Relaxed surfaces of Hg2Pd9Sb2InAu2 (Amm2)

Miller indices refer to the conventional cell with roughly a = 4.2 Å, b = 4.2 Å, c = 32.6 Å. A slab's termination, or an adsorbate's site, needn't be the most stable one. Unless it was free, the lattice is the bulk crystal's, which may come from another functional.

A (001) slab (2 Au, 2 Hg, 1 In, 9 Pd and 2 Sb atoms), relaxed in r2SCAN with the first 8 atoms held:
16
Lattice="4.1006 0 0 0 4.1325 0 0 0 31.037" pbc="T T F"
Pd 0 0 12.525
Pd 2.05 2.066 12.538
In 2.05 0 14.418
Pd 0 2.066 14.529
Au 0 0 16.519
Au 2.05 2.066 16.511
Pd 2.05 0 18.541
Pd 0 2.066 18.492
Hg 2.05 0 7.376
Pd 0 0 9.281
Pd 2.05 2.066 9.266
Sb 0 2.066 10.869
Sb 2.05 2.066 20.157
Pd 2.05 0 21.756
Pd 0 2.066 21.766
Hg 0 0 23.643

A (001) slab (2 Au, 2 Hg, 1 In, 9 Pd and 2 Sb atoms), relaxed in RPBE with the first 10 atoms held:
16
Lattice="4.1841 0 0 0 4.2195 0 0 0 31.2843" pbc="T T F"
Sb 0 2.11 10.924
Pd 0 0 12.59
Pd 2.092 2.11 12.604
In 2.092 0 14.521
Pd 0 2.11 14.64
Au 0 0 16.669
Au 2.092 2.11 16.658
Pd 2.092 0 18.722
Pd 0 2.11 18.671
Sb 2.092 2.11 20.355
Hg 2.092 0 7.335
Pd 0 0 9.325
Pd 2.092 2.11 9.308
Pd 2.092 0 21.962
Pd 0 2.11 21.972
Hg 0 0 23.929

A (001) slab with O added as an adsorbate (4 Au, 4 Hg, 2 In, 1 O, 18 Pd and 4 Sb atoms), relaxed in RPBE with the first 26 atoms held:
33
Lattice="4.1841 4.2195 0 -4.1841 4.2195 0 0 0 31.2843" pbc="T T F"
Hg -2.092 4.22 6.085
Hg 2.092 4.22 6.085
Pd 0 0 8.075
Pd -2.092 2.11 8.058
Pd 2.092 2.11 8.058
Pd 0 4.22 8.075
Sb 0 2.11 9.674
Sb 0 6.329 9.674
Pd 0 0 11.34
Pd 0 4.22 11.34
Pd -2.092 2.11 11.354
Pd 2.092 2.11 11.354
In -2.092 4.22 13.271
In 2.092 4.22 13.271
Pd 0 2.11 13.39
Pd 0 6.329 13.39
Au 0 0 15.419
Au -2.092 2.11 15.408
Au 2.092 2.11 15.408
Au 0 4.22 15.419
Pd 0 2.11 17.421
Pd 0 6.329 17.421
Pd -2.092 4.22 17.472
Pd 2.092 4.22 17.472
Sb -2.092 2.11 19.105
Sb 2.092 2.11 19.105
Pd 0 2.11 20.704
Pd -2.092 4.22 20.688
Pd 0 6.329 20.704
Pd 2.092 4.22 20.767
O -2.092 4.22 22.809
Hg 0.17 4.22 22.769
Hg 4.015 4.22 22.769

A (001) slab with O added as an adsorbate (4 Au, 4 Hg, 2 In, 1 O, 18 Pd and 4 Sb atoms), relaxed in RPBE with the first 26 atoms held:
33
Lattice="4.1841 4.2195 0 -4.1841 4.2195 0 0 0 31.2843" pbc="T T F"
Hg 0 0 6.105
Hg 0 4.22 6.105
Pd 0 2.11 8.063
Pd -2.092 4.22 8.072
Pd 2.092 4.22 8.072
Pd 0 6.329 8.063
Sb -2.092 2.11 9.679
Sb 2.092 2.11 9.679
Pd -2.092 4.22 11.312
Pd 2.092 4.22 11.312
Pd 0 2.11 11.363
Pd 0 6.329 11.363
Au 0 0 13.365
Au -2.092 2.11 13.376
Au 2.092 2.11 13.376
Au 0 4.22 13.365
Pd 0 2.11 15.395
Pd 0 6.329 15.395
In -2.092 4.22 15.514
In 2.092 4.22 15.514
Pd 0 0 17.444
Pd -2.092 2.11 17.43
Pd 2.092 2.11 17.43
Pd 0 4.22 17.444
Sb 0 2.11 19.11
Sb 0 6.329 19.11
Pd -2.092 2.11 20.712
Pd 2.093 2.11 20.712
Pd -4.183 4.22 20.698
Pd 0.002 4.22 20.758
O -4.182 4.22 22.806
Hg -1.903 4.22 22.801
Hg 1.907 4.22 22.804

A (001) slab with O added as an adsorbate (4 Au, 4 Hg, 2 In, 1 O, 18 Pd and 4 Sb atoms), relaxed in RPBE with the first 26 atoms held:
33
Lattice="4.1841 4.2195 0 -4.1841 4.2195 0 0 0 31.2843" pbc="T T F"
Hg -2.092 4.22 6.085
Hg 2.092 4.22 6.085
Pd 0 0 8.075
Pd -2.092 2.11 8.058
Pd 2.092 2.11 8.058
Pd 0 4.22 8.075
Sb 0 2.11 9.674
Sb 0 6.329 9.674
Pd 0 0 11.34
Pd 0 4.22 11.34
Pd -2.092 2.11 11.354
Pd 2.092 2.11 11.354
In -2.092 4.22 13.271
In 2.092 4.22 13.271
Pd 0 2.11 13.39
Pd 0 6.329 13.39
Au 0 0 15.419
Au -2.092 2.11 15.408
Au 2.092 2.11 15.408
Au 0 4.22 15.419
Pd 0 2.11 17.421
Pd 0 6.329 17.421
Pd -2.092 4.22 17.472
Pd 2.092 4.22 17.472
Sb -2.092 2.11 19.105
Sb 2.092 2.11 19.105
Pd -0.026 2.11 20.707
Pd -2.092 4.201 20.72
Pd 2.092 4.238 20.72
Pd 0.026 6.329 20.707
O 2.092 2.11 21.654
Hg 0 0 22.885
Hg 0 4.22 22.885

A (001) slab with O2H added as an adsorbate (4 Au, 1 H, 4 Hg, 2 In, 2 O, 18 Pd and 4 Sb atoms), relaxed in RPBE with the first 26 atoms held:
35
Lattice="4.1841 4.2195 0 -4.1841 4.2195 0 0 0 31.2843" pbc="T T F"
Hg -2.092 4.22 6.085
Hg 2.092 4.22 6.085
Pd 0 0 8.075
Pd -2.092 2.11 8.058
Pd 2.092 2.11 8.058
Pd 0 4.22 8.075
Sb 0 2.11 9.674
Sb 0 6.329 9.674
Pd 0 0 11.34
Pd 0 4.22 11.34
Pd -2.092 2.11 11.354
Pd 2.092 2.11 11.354
In -2.092 4.22 13.271
In 2.092 4.22 13.271
Pd 0 2.11 13.39
Pd 0 6.329 13.39
Au 0 0 15.419
Au -2.092 2.11 15.408
Au 2.092 2.11 15.408
Au 0 4.22 15.419
Pd 0 2.11 17.421
Pd 0 6.329 17.421
Pd -2.092 4.22 17.472
Pd 2.092 4.22 17.472
Sb -2.092 2.11 19.105
Sb 2.092 2.11 19.105
Pd 0.002 2.073 20.736
Pd -2.097 4.218 20.705
Pd 2.116 4.216 20.732
Pd 0 6.335 20.724
Hg -0.014 0.044 22.719
Hg -0.014 4.215 22.679
O 0.404 7.895 24.804
O -2.417 4.01 25.166
H -2.554 4.798 25.729

A (001) slab with O2H added as an adsorbate (4 Au, 1 H, 4 Hg, 2 In, 2 O, 18 Pd and 4 Sb atoms), relaxed in RPBE with the first 26 atoms held:
35
Lattice="4.1841 4.2195 0 -4.1841 4.2195 0 0 0 31.2843" pbc="T T F"
Hg 0 0 6.105
Hg 0 4.22 6.105
Pd 0 2.11 8.063
Pd -2.092 4.22 8.072
Pd 2.092 4.22 8.072
Pd 0 6.329 8.063
Sb -2.092 2.11 9.679
Sb 2.092 2.11 9.679
Pd -2.092 4.22 11.312
Pd 2.092 4.22 11.312
Pd 0 2.11 11.363
Pd 0 6.329 11.363
Au 0 0 13.365
Au -2.092 2.11 13.376
Au 2.092 2.11 13.376
Au 0 4.22 13.365
Pd 0 2.11 15.395
Pd 0 6.329 15.395
In -2.092 4.22 15.514
In 2.092 4.22 15.514
Pd 0 0 17.444
Pd -2.092 2.11 17.43
Pd 2.092 2.11 17.43
Pd 0 4.22 17.444
Sb 0 2.11 19.11
Sb 0 6.329 19.11
Pd -2.092 2.112 20.728
Pd -4.162 4.216 20.725
Pd -0.002 4.218 20.701
Pd -2.09 6.297 20.738
Hg 2.081 4.216 22.697
Hg -2.113 4.261 22.728
O -1.706 3.704 24.835
O -0.33 3.969 25.188
H -0.419 4.782 25.725

A (001) slab with O2H added as an adsorbate (4 Au, 1 H, 4 Hg, 2 In, 2 O, 18 Pd and 4 Sb atoms), relaxed in RPBE with the first 26 atoms held:
35
Lattice="4.1841 4.2195 0 -4.1841 4.2195 0 0 0 31.2843" pbc="T T F"
Hg -2.092 4.22 6.085
Hg 2.092 4.22 6.085
Pd 0 0 8.075
Pd -2.092 2.11 8.058
Pd 2.092 2.11 8.058
Pd 0 4.22 8.075
Sb 0 2.11 9.674
Sb 0 6.329 9.674
Pd 0 0 11.34
Pd 0 4.22 11.34
Pd -2.092 2.11 11.354
Pd 2.092 2.11 11.354
In -2.092 4.22 13.271
In 2.092 4.22 13.271
Pd 0 2.11 13.39
Pd 0 6.329 13.39
Au 0 0 15.419
Au -2.092 2.11 15.408
Au 2.092 2.11 15.408
Au 0 4.22 15.419
Pd 0 2.11 17.421
Pd 0 6.329 17.421
Pd -2.092 4.22 17.472
Pd 2.092 4.22 17.472
Sb -2.092 2.11 19.105
Sb 2.092 2.11 19.105
Pd -2.092 4.219 20.638
Pd -0.002 2.108 20.727
Pd 0.002 6.328 20.727
Pd 2.092 4.221 20.817
Hg -4.061 4.211 22.686
Hg -0.123 4.211 22.686
O -2.092 4.165 24.161
O -2.092 5.132 25.258
H -2.092 4.526 26.022

A (001) slab with O2H added as an adsorbate (4 Au, 1 H, 4 Hg, 2 In, 2 O, 18 Pd and 4 Sb atoms), relaxed in RPBE with the first 26 atoms held:
35
Lattice="4.1841 4.2195 0 -4.1841 4.2195 0 0 0 31.2843" pbc="T T F"
Hg -2.092 4.22 6.085
Hg 2.092 4.22 6.085
Pd 0 0 8.075
Pd -2.092 2.11 8.058
Pd 2.092 2.11 8.058
Pd 0 4.22 8.075
Sb 0 2.11 9.674
Sb 0 6.329 9.674
Pd 0 0 11.34
Pd 0 4.22 11.34
Pd -2.092 2.11 11.354
Pd 2.092 2.11 11.354
In -2.092 4.22 13.271
In 2.092 4.22 13.271
Pd 0 2.11 13.39
Pd 0 6.329 13.39
Au 0 0 15.419
Au -2.092 2.11 15.408
Au 2.092 2.11 15.408
Au 0 4.22 15.419
Pd 0 2.11 17.421
Pd 0 6.329 17.421
Pd -2.092 4.22 17.472
Pd 2.092 4.22 17.472
Sb -2.092 2.11 19.105
Sb 2.092 2.11 19.105
Pd 3.905 4.005 19.527
Pd 0.272 4.444 19.527
Pd -2.096 4.214 20.808
Pd 0.001 2.116 20.946
Hg 0.124 4.433 22.494
Hg -0.129 8.251 22.505
O 0.067 6.344 23.906
O -1.008 6.205 24.909
H -0.475 6.247 25.724
